Relaxed surfaces of CaMg2Cd6 (Immm)

Miller indices refer to the conventional cell with roughly a = 3.4 Å, b = 8.4 Å, c = 14.8 Å. A slab's termination, or an adsorbate's site, needn't be the most stable one. Unless it was free, the lattice is the bulk crystal's, which may come from another functional.

A (112) slab (4 Ca, 24 Cd and 8 Mg atoms), relaxed in r2SCAN+rVV10:
36
Lattice="8.511 0 0 3.3103 8.2884 0 0 0 25.5739" pbc="T T F"
Cd 10.097 6.924 8.043
Ca 7.589 1.74 8.132
Mg 3.05 4.323 8.169
Cd 2.241 1.379 8.271
Cd 4.354 7.117 8.47
Cd 5.936 4.686 8.675
Cd 8.745 4.651 8.931
Mg 7.337 7.391 8.896
Cd 4.62 2.254 9.522
Cd 6.219 0.223 10.627
Cd 1.749 2.923 10.739
Mg 2.461 5.938 10.894
Cd 0.464 0.437 11.338
Cd 5.347 6.283 11.307
Ca 7.116 3.211 11.4
Cd 8.143 6.267 11.625
Mg 3.493 0.673 12.006
Cd 4.022 3.855 12.227
Cd 9.577 4.542 13.346
Mg 10.106 7.724 13.568
Cd 5.456 2.13 13.949
Ca 6.483 5.186 14.174
Cd 4.624 7.96 14.236
Cd 8.252 2.114 14.267
Mg 2.627 2.459 14.68
Cd 3.339 5.474 14.835
Cd 7.38 8.174 14.947
Cd 8.978 6.143 16.051
Cd 4.854 3.746 16.643
Mg 6.262 1.006 16.677
Cd 7.663 3.711 16.899
Cd 0.733 1.28 17.103
Cd 2.847 7.018 17.303
Mg 2.038 4.075 17.405
Ca 6.009 6.657 17.442
Cd 3.502 1.473 17.531

A (011) slab (2 Ca, 12 Cd and 4 Mg atoms), relaxed in r2SCAN+rVV10 with the first 6 atoms held:
18
Lattice="3.4137 0 0 1.7069 8.3381 0 0 0 26.9968" pbc="T T F"
Cd 1.707 1.14 12.31
Ca 3.414 4.078 12.315
Cd 1.707 7.016 12.319
Cd 1.707 5.422 14.678
Cd 1.707 2.581 14.842
Mg 3.414 7.937 14.863
Cd 1.703 1.393 7.27
Mg 3.413 3.913 7.728
Cd 3.412 6.951 7.75
Mg 3.414 0.269 9.778
Cd 1.707 5.576 9.795
Cd 1.709 2.707 9.91
Mg 3.41 4.273 16.917
Cd 3.42 1.296 16.959
Cd 1.698 6.799 17.173
Cd 3.404 2.684 19.548
Cd 1.696 5.145 19.528
Ca 3.407 8.154 19.571

A (114) slab (5 Ca, 30 Cd and 10 Mg atoms), relaxed in r2SCAN+rVV10:
45
Lattice="8.925 0 0 -1.851 9.6082 0 0 0 26.3478" pbc="T T F"
Cd 3.638 4.537 8.02
Cd -0.058 7.701 8.128
Ca 5.682 7.491 8.163
Mg 0.605 4.744 8.279
Cd 6.393 4.017 8.556
Cd 6.82 1.084 8.673
Mg 3.731 0.418 8.773
Cd 2.552 7.075 8.808
Cd 0.652 0.477 9.121
Cd 2.317 2.778 9.882
Cd 7.638 5.912 10.296
Mg 8.283 2.87 10.617
Cd 5.053 2.216 10.749
Cd 3.824 8.814 10.777
Ca 4.5 5.625 10.958
Mg 0.688 8.029 11.124
Cd 1.3 5.121 11.219
Cd 6.551 8.19 11.594
Cd 1.215 0.876 12.127
Cd 6.321 3.755 12.757
Cd 3.933 0.125 12.989
Mg 7.026 0.787 12.994
Ca 3.157 3.396 13.174
Mg -0.713 6.005 13.354
Cd 2.38 6.666 13.359
Cd -0.008 3.036 13.591
Cd 5.098 5.916 14.221
Cd 6.836 8.21 14.754
Cd 5.013 1.67 15.129
Mg 3.774 8.371 15.224
Ca 1.813 1.166 15.39
Cd 1.261 4.575 15.599
Cd 0.639 7.585 15.571
Mg 6.955 3.921 15.731
Cd 7.6 0.879 16.052
Cd 3.997 4.013 16.466
Cd 5.662 6.314 17.227
Cd 1.911 9.324 17.54
Mg 2.582 6.373 17.575
Cd -0.506 5.707 17.675
Cd -0.079 2.774 17.792
Mg 5.708 2.048 18.068
Cd 4.521 8.698 18.22
Ca -1.22 8.908 18.185
Cd 2.675 2.254 18.328

A (121) slab (4 Ca, 24 Cd and 8 Mg atoms), relaxed in r2SCAN+rVV10 with the first 16 atoms held:
36
Lattice="8.511 0 0 -3.1468 9.2651 0 0 0 24.4518" pbc="T T F"
Cd 2.344 4.836 10.52
Mg 1.584 7.784 10.558
Ca 0.685 2.119 10.932
Cd -0.44 5.324 10.857
Cd -1.338 8.179 11.008
Mg 5.15 5.719 11.306
Cd 4.39 8.668 11.344
Cd 3.905 2.809 11.767
Cd 6.66 3.549 12.684
Mg 5.415 0.638 13.146
Cd 3.028 6.955 13.107
Cd 0.245 7.444 13.444
Ca 1.369 4.238 13.52
Cd 2.494 1.033 13.595
Cd -0.29 1.522 13.932
Mg 5.834 7.839 13.893
Cd 2.042 8.691 7.766
Cd 1.749 3.031 8.008
Mg 0.722 5.874 8.039
Ca -3.045 9.19 8.181
Cd -1.059 3.308 8.371
Cd 6.379 5.988 8.445
Cd 3.63 6.427 8.403
Mg 4.524 3.577 8.758
Cd 3.158 0.823 9.247
Cd 6.003 1.364 9.99
Cd 4.562 4.994 14.462
Cd -1.104 5.535 15.205
Mg 6.041 2.781 15.694
Cd 4.186 0.37 16.007
Cd 3.788 9.196 16.049
Cd 3.113 3.05 16.081
Ca 1.952 6.433 16.271
Mg 1.331 0.484 16.413
Cd 0.305 3.326 16.444
Cd 5.376 6.932 16.686

A (132) slab (5 Ca, 30 Cd and 10 Mg atoms), relaxed in r2SCAN+rVV10 with the first 17 atoms held:
45
Lattice="8.511 0 0 -2.4622 11.6746 0 0 0 25.2406" pbc="T T F"
Mg 1.584 8.081 11
Cd 3.22 0.858 11.228
Cd -1.338 8.566 11.351
Cd 2.344 5.198 11.617
Cd 4.39 9.117 11.571
Cd -0.44 5.749 11.836
Cd 5.975 1.782 11.959
Mg 5.15 6.233 12.187
Ca 0.685 2.64 12.62
Mg 2.268 10.721 13.054
Cd 3.905 3.497 13.282
Cd -0.653 11.206 13.404
Cd 7.536 0.082 13.624
Cd 3.028 7.837 13.67
Cd 0.245 8.389 13.889
Cd 6.66 4.422 14.012
Mg 5.834 8.873 14.24
Cd 0.911 0.524 7.72
Cd 2.013 8.355 8.097
Mg 3.738 1.017 8.205
Cd 6.603 0.965 8.16
Ca 5.432 9.009 8.362
Mg 0.799 5.646 8.985
Cd -0.032 10.071 9.23
Cd 6.456 5.954 9.336
Cd 3.698 6.41 9.319
Cd 1.81 2.817 9.446
Cd 7.513 3.247 9.786
Cd 2.796 10.707 9.847
Mg 4.572 3.566 10.038
Ca 8.493 0.008 10.608
Ca 1.387 5.272 14.633
Mg 5.308 1.714 15.202
Cd 4.622 6.248 15.394
Cd 2.367 2.033 15.455
Cd -0.441 2.462 15.795
Cd 3.72 10.545 15.922
Cd 0.962 11.001 15.905
Cd -1.061 6.883 16.011
Mg -1.892 11.308 16.255
Ca 1.986 7.945 16.879
Mg 6.142 4.263 17.035
Cd 3.277 4.315 17.081
Cd 5.405 8.599 17.144
Cd 0.458 4.756 17.521

A (001) slab (2 Ca, 12 Cd and 4 Mg atoms), relaxed in r2SCAN+rVV10:
18
Lattice="3.4137 0 0 0 8.2463 0 0 0 27.3698" pbc="T T F"
Cd 0 2.666 7.441
Cd 0 5.58 7.441
Mg 1.707 0 7.749
Cd 0 1.397 10.03
Ca 1.707 4.123 9.986
Cd 0 6.849 10.03
Mg 1.707 0 12.169
Cd 0 2.668 12.6
Cd 0 5.578 12.6
Cd 1.707 1.455 14.77
Cd 1.707 6.791 14.77
Mg 0 4.123 15.2
Cd 1.707 2.726 17.339
Cd 1.707 5.52 17.339
Ca 0 0 17.384
Mg 0 4.123 19.621
Cd 1.707 1.457 19.928
Cd 1.707 6.789 19.928

A (125) slab (6 Ca, 36 Cd and 12 Mg atoms), relaxed in r2SCAN+rVV10 with the first 22 atoms held:
54
Lattice="9.7849 0 0 -0.0981 10.7054 0 0 0 26.4478" pbc="T T F"
Cd 4.678 9.667 11.147
Cd 1.029 6.418 11.405
Ca 4.425 6.482 11.457
Cd 7.822 6.547 11.51
Cd 4.173 3.298 11.768
Cd 0.568 0.128 11.977
Mg 1.137 3.276 11.998
Mg 6.025 1.144 12.864
Cd 6.595 4.292 12.886
Cd 2.989 1.122 13.095
Ca 2.639 8.643 13.405
Cd 9.027 8.579 13.353
Cd 6.036 8.708 13.457
Cd 2.387 5.458 13.715
Cd 8.566 2.289 13.924
Mg 9.135 5.437 13.946
Mg 4.239 3.305 14.812
Cd 4.808 6.452 14.833
Cd 1.203 3.283 15.043
Cd 7.339 0.034 15.3
Ca 0.951 0.098 15.353
Cd 4.347 0.163 15.405
Ca 7.984 2.189 7.431
Cd 4.342 2.493 7.798
Cd 7.442 9.836 7.927
Cd 1.339 2.455 8.07
Mg 4.442 9.784 8.146
Cd 3.714 6.909 8.401
Cd 0.192 10.634 8.892
Mg 9.345 7.586 9.06
Cd 6.377 7.645 9.219
Cd 9.504 4.519 9.414
Cd 2.769 4.457 9.512
Ca 6.247 4.476 9.465
Cd 5.988 1.165 9.756
Cd 2.131 8.772 10.016
Mg 2.905 1.051 10.133
Cd 8.419 2.148 10.856
Mg 7.685 9.738 11.025
Cd 0.673 7.556 15.592
Mg 7.468 7.571 15.729
Cd 6.819 4.52 16.047
Mg 2.561 5.375 16.81
Cd 3.098 8.528 16.824
Cd 5.767 2.062 17.1
Cd 9.351 5.385 17.095
Cd 2.763 2.202 17.22
Ca 8.991 2.271 17.536
Cd 5.119 6.63 17.731
Mg 5.713 9.633 17.705
Cd 8.656 9.703 17.699
Cd 1.598 10.516 18.405
Mg 0.842 7.632 18.566
Cd 7.695 7.187 18.721

A (021) slab (12 Ca, 72 Cd and 24 Mg atoms), relaxed in r2SCAN+rVV10:
108
Lattice="6.8275 0 0 0 30.1391 0 0 0 26.9174" pbc="T T F"
Ca 0 0.086 7.723
Cd 0 20.096 7.913
Cd 3.414 20.065 7.923
Cd 0 22.936 7.941
Cd 3.414 22.916 7.94
Mg 0 12.955 8.167
Mg 3.414 13.185 8.324
Cd 1.621 3.04 8.362
Cd 5.206 3.04 8.362
Cd 1.527 15.393 8.646
Cd 5.3 15.393 8.646
Cd 0 5.427 8.737
Cd 3.414 5.367 8.72
Mg 1.7 25.247 8.942
Mg 5.127 25.247 8.942
Cd 1.694 18.156 9.315
Cd 5.134 18.156 9.315
Ca 1.712 8.13 9.378
Ca 5.116 8.13 9.378
Cd 1.701 28.101 9.654
Cd 5.126 28.101 9.654
Cd 1.921 0.744 10.062
Cd 4.906 0.744 10.062
Cd 0 10.857 10.113
Cd 3.414 10.923 10.115
Mg 1.705 21.233 10.133
Mg 5.123 21.233 10.133
Cd 1.615 13.314 10.821
Cd 5.212 13.314 10.821
Cd 0 23.565 10.812
Cd 3.414 23.571 10.797
Mg 3.414 3.23 10.931
Mg 0 3.026 11.039
Ca 3.414 16.108 11.272
Cd 0 26.378 11.408
Cd 3.414 26.358 11.361
Ca 0 16.223 11.494
Cd 0 6.005 11.602
Cd 3.414 6.087 11.588
Cd 0 8.826 12.073
Cd 3.414 8.872 12.067
Cd 1.736 19.035 12.119
Cd 5.092 19.035 12.119
Mg 3.414 29.2 12.125
Mg 0 29.388 12.055
Cd 3.414 21.462 12.741
Cd 0 21.404 12.757
Cd 1.832 1.505 12.861
Cd 4.995 1.505 12.861
Mg 1.701 11.212 12.899
Mg 5.126 11.212 12.899
Cd 1.736 4.315 13.345
Cd 5.092 4.315 13.345
Ca 1.709 24.297 13.459
Ca 5.119 24.297 13.459
Cd 1.736 14.139 13.573
Cd 5.092 14.139 13.573
Mg 1.701 7.242 14.018
Mg 5.126 7.242 14.018
Cd 1.832 16.949 14.056
Cd 4.995 16.949 14.056
Cd 3.414 27.131 14.176
Cd 0 27.189 14.161
Cd 0 9.627 14.844
Mg 3.414 19.394 14.792
Cd 1.736 29.558 14.799
Cd 5.092 29.558 14.799
Cd 3.414 9.582 14.851
Mg 0 19.205 14.862
Cd 0 12.449 15.315
Cd 3.414 12.366 15.329
Ca 0 2.231 15.423
Cd 0 22.215 15.509
Ca 3.414 2.346 15.645
Cd 3.414 22.235 15.557
Mg 0 15.428 15.878
Mg 3.414 15.224 15.987
Cd 1.615 5.14 16.097
Cd 5.212 5.14 16.097
Cd 0 25.028 16.105
Cd 3.414 25.022 16.12
Cd 3.414 7.531 16.803
Cd 0 7.597 16.805
Mg 1.705 27.36 16.784
Mg 5.123 27.36 16.784
Cd 1.921 17.71 16.855
Cd 4.906 17.71 16.855
Cd 1.701 20.493 17.264
Cd 5.126 20.493 17.264
Ca 1.712 10.324 17.54
Ca 5.116 10.324 17.54
Cd 1.694 0.298 17.602
Cd 5.134 0.298 17.602
Mg 1.7 23.346 17.975
Mg 5.127 23.346 17.975
Cd 0 13.027 18.18
Cd 3.414 13.087 18.197
Cd 1.527 3.061 18.271
Cd 5.3 3.061 18.271
Mg 3.414 5.269 18.594
Cd 1.621 15.414 18.556
Cd 5.206 15.414 18.556
Mg 0 5.499 18.751
Cd 0 25.657 18.976
Cd 3.414 25.678 18.977
Cd 0 28.497 19.005
Cd 3.414 28.528 18.994
Ca 0 18.368 19.195

A (132) slab (5 Ca, 30 Cd and 10 Mg atoms), relaxed in r2SCAN+rVV10 with the first 17 atoms held:
45
Lattice="8.511 0 0 -2.4622 11.6746 0 0 0 25.5144" pbc="T T F"
Cd 3.905 3.497 10.886
Cd -0.653 11.206 11.009
Cd 7.536 0.082 11.228
Cd 3.028 7.837 11.274
Cd 0.245 8.389 11.494
Cd 6.66 4.422 11.617
Mg 5.834 8.873 11.845
Ca 1.369 5.28 12.278
Mg 5.415 1.686 12.711
Cd 4.59 6.137 12.939
Cd 2.494 2.171 13.062
Cd -0.29 2.722 13.282
Cd 3.713 10.477 13.327
Cd 0.929 11.028 13.547
Cd -1.167 7.062 13.67
Mg -1.992 11.513 13.898
Ca 2.054 7.92 14.331
Cd 2.841 11.143 7.935
Ca -2.276 11.408 8.147
Mg 1.378 8.416 8.675
Cd 4.284 8.893 8.876
Cd 3.189 1.124 9.026
Cd -1.483 8.406 8.982
Cd 2.445 5.521 9.256
Cd 6.026 1.81 9.512
Cd -0.36 5.881 9.569
Mg 5.2 6.184 9.83
Ca 0.65 2.726 10.106
Mg 2.271 10.694 10.821
Mg 6.107 4.316 14.641
Cd 3.136 4.727 14.935
Cd 5.222 8.783 15.074
Cd 0.35 5.26 15.266
Cd 4.1 2.058 15.634
Cd 6.858 1.537 15.666
Cd -0.456 9.52 15.656
Mg 1.233 2.307 15.976
Ca 2.578 10.64 16.538
Mg 6.754 6.84 16.785
Cd 5.968 11.135 16.817
Cd 3.801 7.238 17.077
Cd 0.985 7.692 17.349
Cd 4.866 4.53 17.415
Cd 7.614 3.873 17.479
Mg 1.938 4.922 17.752

A (130) slab (5 Ca, 30 Cd and 10 Mg atoms), relaxed in r2SCAN+rVV10 with the first 13 atoms held:
45
Lattice="9.7849 0 0 -0.9506 9.7386 0 0 0 25.7011" pbc="T T F"
Cd 5.612 6.186 11.816
Mg 8.648 6.416 11.792
Mg 5.546 9.23 11.792
Cd 8.582 9.461 11.768
Cd 6.97 3.886 12.798
Cd 3.19 7.314 12.798
Cd 3.956 0.563 12.926
Ca 3.573 3.939 12.862
Cd 0.176 3.992 12.926
Mg 8.283 1.461 13.933
Cd 1.534 1.691 13.909
Mg 0.649 8.386 13.933
Cd 7.398 8.155 13.957
Cd 2.297 2.532 7.644
Mg 5.239 2.464 7.829
Mg 1.943 5.454 7.829
Ca 0.003 0.004 8.335
Cd 3.499 0.083 8.641
Cd -0.257 3.491 8.641
Cd 6.397 0.054 8.749
Cd -0.568 6.372 8.749
Cd 6.814 7.512 9.515
Cd 3.984 4.392 9.56
Mg 6.919 4.501 9.674
Mg 3.807 7.324 9.674
Cd 8.129 1.923 10.634
Cd 1.124 8.278 10.634
Ca 1.778 1.959 10.742
Cd 5.21 2.047 10.827
Cd 1.531 5.385 10.827
Ca 5.367 5.917 14.946
Cd 5.619 2.53 15.024
Cd 1.972 5.838 15.024
Cd 8.83 5.98 15.086
Cd 5.094 9.369 15.086
Mg 3.393 0.575 16.033
Mg 0.243 3.433 16.033
Cd 3.152 3.475 16.123
Cd 0.401 0.442 16.323
Cd 7.669 1.502 16.902
Cd 7.336 4.324 16.927
Cd 3.591 7.722 16.927
Cd 0.75 7.779 16.902
Ca 7.137 7.868 17.308
Cd 4.714 5.196 17.842

A (110) slab (8 Ca, 48 Cd and 16 Mg atoms), relaxed in r2SCAN+rVV10:
72
Lattice="8.511 0 0 -0.8481 15.1996 0 0 0 27.6366" pbc="T T F"
Ca -0.688 14.962 7.467
Cd 5.667 4.647 8.32
Cd 0.971 12.234 8.36
Cd 2.841 4.484 8.784
Cd 7.073 7.105 8.827
Cd 6.677 12.102 8.817
Cd 2.363 14.667 8.803
Mg 4.623 2.017 9.084
Mg -0.052 4.396 9.136
Mg 3.773 11.978 9.11
Mg -0.055 9.645 9.159
Cd 1.748 1.883 9.496
Cd 1.358 6.896 9.516
Cd 5.587 9.532 9.513
Cd 5.164 14.505 9.451
Cd 7.445 1.741 9.633
Cd 2.783 9.308 9.715
Ca 4.437 6.642 10.557
Ca -0.278 14.233 10.772
Cd 6.19 3.742 11.241
Cd 1.515 11.393 11.258
Cd 3.408 3.368 11.701
Cd 3.114 13.692 11.729
Cd 7.736 6.072 11.765
Cd 7.26 11.042 11.805
Mg 5.563 0.949 12.129
Mg 0.478 3.058 12.143
Mg 0.801 8.602 12.192
Mg 4.303 10.765 12.197
Cd 1.98 5.709 12.672
Cd 6.327 8.424 12.721
Cd 2.54 0.779 12.801
Cd 5.819 13.315 12.873
Cd 3.548 8.044 13.34
Cd 8.269 0.418 13.495
Ca 5.135 5.374 13.763
Ca 0.587 12.978 13.874
Cd 6.812 2.734 14.142
Cd 2.174 10.308 14.297
Cd 4.03 2.373 14.836
Cd -0.097 5.037 14.764
Cd 7.906 9.928 14.916
Cd 3.742 12.643 14.964
Mg 1.418 7.587 15.439
Mg 4.921 9.75 15.445
Mg 6.092 0.094 15.494
Mg 1.007 2.203 15.507
Cd 6.972 7.31 15.832
Cd 2.608 4.66 15.908
Cd 6.497 12.28 15.872
Cd 2.314 14.984 15.936
Cd 4.207 6.959 16.379
Cd -0.468 14.61 16.396
Ca 6 4.119 16.864
Ca 1.285 11.71 17.079
Cd 2.939 9.044 17.922
Cd 7.636 1.412 18.004
Cd 4.822 1.269 18.141
Cd 0.135 8.82 18.124
Cd 4.364 11.456 18.121
Cd 0.558 3.847 18.186
Mg 1.948 6.374 18.527
Mg 5.777 8.707 18.478
Mg 5.774 13.956 18.501
Mg 1.947 1.135 18.553
Cd 3.359 3.685 18.834
Cd 7.556 6.25 18.819
Cd 7.16 11.247 18.81
Cd 2.881 13.868 18.853
Cd 4.751 6.118 19.276
Cd 0.054 13.705 19.316
Ca 6.409 3.39 20.17

A (110) slab (12 Ca, 72 Cd and 24 Mg atoms), relaxed in r2SCAN+rVV10:
108
Lattice="8.511 0 0 -0.8481 15.1996 0 0 0 33.9449" pbc="T T F"
Ca -0.745 15.052 7.526
Cd 5.638 4.677 8.269
Cd 0.951 12.276 8.266
Cd 2.82 4.451 8.794
Cd 7.093 7.103 8.818
Cd 6.666 12.1 8.772
Cd 2.379 14.68 8.777
Mg 4.675 2.021 9.12
Mg -0.086 4.343 9.149
Mg -0.02 9.655 9.108
Mg 3.747 11.956 9.085
Cd 1.357 6.86 9.544
Cd 5.608 9.522 9.517
Cd 1.777 1.87 9.598
Cd 5.157 14.474 9.554
Cd 2.812 9.259 9.76
Cd 7.486 1.666 9.878
Ca 4.456 6.605 10.548
Ca -0.225 14.159 10.742
Cd 6.175 3.766 11.24
Cd 1.513 11.382 11.191
Cd 3.406 3.385 11.744
Cd 3.088 13.692 11.728
Cd 7.752 6.074 11.767
Cd 7.255 11.027 11.755
Mg 5.495 0.995 12.228
Mg 0.461 3.142 12.229
Mg 0.794 8.613 12.18
Mg 4.294 10.768 12.185
Cd 1.989 5.724 12.698
Cd 6.326 8.416 12.687
Cd 2.515 0.782 12.792
Cd 5.816 13.316 12.786
Cd 3.551 8.051 13.287
Cd 8.239 0.442 13.393
Ca 5.182 5.379 13.792
Ca 0.542 12.957 13.832
Cd 6.85 2.698 14.349
Cd 2.178 10.277 14.324
Cd 4.073 2.338 14.829
Cd -0.089 5.023 14.798
Cd 7.903 9.922 14.809
Cd 3.748 12.601 14.834
Mg 1.156 2.143 15.413
Mg 1.413 7.536 15.386
Mg 4.98 9.726 15.386
Mg 5.23 15.126 15.417
Cd 2.654 4.646 15.927
Cd 7.007 7.314 15.92
Cd 6.499 12.218 15.942
Cd 2.328 14.902 15.946
Cd 4.215 6.978 16.385
Cd -0.458 14.562 16.409
Ca 5.884 4.288 16.97
Ca 1.207 11.84 16.974
Cd 7.549 1.566 17.536
Cd 2.876 9.15 17.56
Cd 4.763 1.226 17.999
Cd 0.592 3.91 18.002
Cd 0.084 8.814 18.025
Cd 4.437 11.482 18.018
Mg 1.861 1.003 18.528
Mg 5.935 13.986 18.532
Mg 2.111 6.403 18.558
Mg 5.678 8.592 18.558
Cd 3.343 3.528 19.111
Cd 7.699 6.207 19.136
Cd 7.18 11.105 19.147
Cd 3.018 13.79 19.116
Cd 4.913 5.852 19.62
Cd 0.241 13.43 19.596
Ca 6.549 3.171 20.113
Ca 1.909 10.749 20.153
Cd 8.211 0.487 20.552
Cd 3.54 8.077 20.658
Cd 5.424 0.147 21.153
Cd 1.275 2.812 21.159
Cd 5.102 10.404 21.247
Cd 0.765 7.713 21.258
Mg 6.63 12.986 21.716
Mg 1.596 15.133 21.717
Mg 2.797 5.361 21.76
Mg 6.297 7.515 21.764
Cd 4.003 2.437 22.217
Cd -0.164 5.101 22.19
Cd 7.85 10.054 22.178
Cd 3.685 12.744 22.201
Cd 0.916 12.362 22.705
Cd 5.578 4.746 22.754
Ca 7.316 1.969 23.203
Ca 2.635 9.523 23.397
Cd -0.395 14.463 24.066
Cd 4.279 6.869 24.185
Cd 5.314 14.259 24.347
Cd 1.934 1.654 24.391
Cd 1.483 6.607 24.428
Cd 5.734 9.268 24.401
Mg 7.111 6.474 24.837
Mg 7.177 11.785 24.796
Mg 2.416 14.107 24.825
Mg 3.344 4.172 24.86
Cd -0.002 9.025 25.127
Cd 4.712 1.448 25.168
Cd 0.425 4.028 25.173
Cd 4.271 11.677 25.151
Cd 6.14 3.852 25.679
Cd 1.453 11.451 25.676
Ca 7.836 1.076 26.419

A (015) slab (4 Ca, 24 Cd and 8 Mg atoms), relaxed in r2SCAN+rVV10 with the first 16 atoms held:
36
Lattice="3.4137 0 0 1.7069 21.8525 0 0 0 25.0275" pbc="T T F"
Cd 1.707 13.339 10.335
Mg 1.707 6.071 10.538
Cd 3.414 8.738 10.991
Ca 1.707 1.486 11.146
Cd 1.707 16.087 11.301
Mg 3.414 18.755 11.754
Cd 3.414 4.051 12.048
Cd 3.414 11.486 11.957
Cd 3.414 6.702 12.98
Cd 1.707 21.119 13.07
Mg 1.707 13.85 13.273
Cd 3.414 16.517 13.726
Ca 1.707 9.266 13.881
Cd 3.414 2.014 14.036
Mg 1.707 4.682 14.489
Cd 3.414 19.266 14.692
Cd 1.707 12.879 7.409
Cd 1.707 5.746 7.666
Mg 3.414 20.33 7.869
Cd 3.414 0.982 8.247
Ca 3.414 15.465 8.443
Cd 1.707 8.478 8.504
Mg 3.414 10.956 8.944
Cd 3.414 3.713 9.103
Cd 1.707 18.106 9.107
Cd 1.707 20.729 10.28
Cd 3.414 11.876 14.748
Cd 3.414 7.039 15.924
Cd 3.414 14.499 15.921
Mg 1.707 21.649 16.083
Cd 1.707 2.274 16.523
Ca 1.707 17.14 16.584
Cd 3.414 9.77 16.781
Mg 1.707 12.274 17.158
Cd 1.707 5.007 17.361
Cd 3.414 19.726 17.619
